Relaxed structures: P21/m PbTi3O7(100) on Fm-3m PrN(100)

1 cell of PbTi3O7(100) on 3 of PrN(100), with [010] along [011]; the film is strained by +2.9% and −3.4% in the plane and +0.7% along its normal. The learned potential PET-MAD placed the film on the substrate, for up to three pairs of terminations. DFT then relaxed up to 6 Å on each side of the interface, with the rest of the substrate held and the rest of the film rigid, and the same atoms of each slab alone.

The strained slab of P21/m PbTi3O7(100) alone (42 O, 6 Pb and 18 Ti atoms), relaxed in r2SCAN+rVV10:
66
Lattice="3.6786 0 0 0 11.0358 0 0 0 33.6" pbc="T T F"
Pb 1.825 9.049 6.936
O 0.013 10.745 7.362
O 3.677 8.047 7.989
O 0.005 2.535 8.428
O 1.842 4.799 8.604
Ti 1.844 3.092 8.849
Ti 0.006 0.51 8.915
O 1.845 0.965 9.301
Ti 0.001 7.912 9.821
O 0.004 9.876 9.9
O 1.841 7.471 9.97
O 0.002 5.894 10.312
Ti 1.842 5.512 10.47
O 1.843 3.384 10.692
O 0.004 1.196 11.179
Ti 1.843 1.581 11.547
O 0.003 8.331 11.855
Ti 0.004 10.144 11.858
O 1.843 10.648 11.879
O 1.842 5.675 12.347
O 1.843 2.035 13.233
Pb 0.004 4.469 13.492
Pb 1.841 7.729 13.548
O 0.002 10.163 13.807
O 0.006 6.517 14.618
O 0.003 1.591 15.202
Ti 1.84 2.062 15.185
O 1.841 3.87 15.172
Ti 0.003 10.569 15.525
O 1.842 0.023 15.877
O 0.002 8.813 16.335
Ti 3.678 6.824 16.459
O 1.843 6.424 16.648
O 0.002 4.808 16.951
Ti 1.842 4.407 17.142
O 1.844 2.419 17.265
O 0.003 0.171 17.722
Ti 1.843 0.665 18.075
O 0.006 7.361 18.429
Ti 0.004 9.17 18.414
O 1.842 9.639 18.401
O 1.841 4.718 18.983
O 1.843 1.071 19.794
Pb 0.004 3.505 20.053
Pb 1.841 6.765 20.109
O 0.002 9.199 20.367
O 0.004 5.556 21.247
O 0.005 0.593 21.715
Ti 1.843 1.089 21.741
O 1.84 2.901 21.737
Ti 0.005 9.656 22.049
O 1.845 10.046 22.413
O 0.003 7.849 22.904
Ti 3.676 5.728 23.125
O 1.84 5.349 23.288
O 3.678 3.763 23.608
O 1.843 1.362 23.697
Ti 1.837 3.329 23.766
O 0.007 10.271 24.302
Ti 1.849 10.725 24.683
Ti 0.006 8.144 24.752
O 0.004 6.436 24.989
O 1.846 8.699 25.181
O 1.834 3.2 25.598
O 1.86 0.497 26.235
Pb 3.658 2.202 26.659
